Relaxed structures from a DFT study of gaseous ZnH(NiPr2); name: (diisopropylamido)hydridozinc

They can include metastable forms and fragments. An ion may have rearranged or come apart. Learned potentials proposed many of the starting structures.

The neutral form of ZnH(NiPr2) (6 C, 15 H, 1 N and 1 Zn atoms, singlet), relaxed in ωB97X-D3(BJ):
23
pbc="F F F"
Zn -1.236 -1.618 -0.892
H -2.087 -2.73 -1.504
C -0.604 0.945 -2.224
C -0.125 1.026 -0.776
C -0.92 2.093 -0.01
N -0.22 -0.289 -0.159
C 0.532 -0.493 1.069
C 2.041 -0.625 0.82
C 0.004 -1.733 1.79
H -1.663 0.625 -2.264
H -0.549 1.923 -2.727
H 0.002 0.228 -2.801
H 0.935 1.349 -0.799
H -0.782 3.093 -0.456
H -0.604 2.152 1.042
H -1.994 1.847 -0.027
H 0.377 0.37 1.747
H 2.245 -1.519 0.208
H 2.598 -0.714 1.768
H 2.438 0.249 0.282
H 0.132 -2.632 1.156
H 0.549 -1.924 2.726
H -1.066 -1.623 2.031

The cation of ZnH(NiPr2) (6 C, 15 H, 1 N and 1 Zn atoms, charge +1, doublet), relaxed in ωB97X-D3(BJ):
23
pbc="F F F"
Zn -1.208 -1.62 -0.88
H -2.035 -2.729 -1.486
C -0.358 1.022 -2.205
C -0.152 1.129 -0.697
C -1.271 1.935 -0.006
N -0.146 -0.197 -0.109
C 0.667 -0.442 1.069
C 2.063 -0.881 0.582
C -0.002 -1.496 1.946
H -1.342 0.576 -2.444
H -0.347 2.022 -2.663
H 0.435 0.425 -2.681
H 0.816 1.607 -0.47
H -1.272 2.956 -0.415
H -1.114 1.999 1.08
H -2.258 1.487 -0.199
H 0.77 0.511 1.615
H 2.006 -1.828 0.021
H 2.706 -1.041 1.46
H 2.531 -0.117 -0.055
H -0.079 -2.465 1.419
H 0.598 -1.676 2.849
H -1.006 -1.178 2.268

The anion of ZnH(NiPr2) (6 C, 15 H, 1 N and 1 Zn atoms, charge -1, doublet), relaxed in ωB97X-D3(BJ):
23
pbc="F F F"
Zn -1.568 -1.62 -0.568
H -2.734 -1.256 -1.653
C 0.042 0.921 -1.999
C -0.325 1.033 -0.506
C -1.646 1.804 -0.354
N -0.394 -0.251 0.176
C 0.704 -0.491 1.087
C 2.022 -0.882 0.386
C 0.334 -1.552 2.125
H -0.742 0.356 -2.531
H 0.135 1.915 -2.476
H 0.993 0.382 -2.128
H 0.467 1.648 -0.025
H -1.611 2.79 -0.855
H -1.872 1.956 0.714
H -2.467 1.217 -0.795
H 0.915 0.449 1.65
H 1.871 -1.814 -0.185
H 2.845 -1.038 1.11
H 2.339 -0.097 -0.32
H 0.107 -2.509 1.627
H 1.157 -1.715 2.845
H -0.57 -1.246 2.676
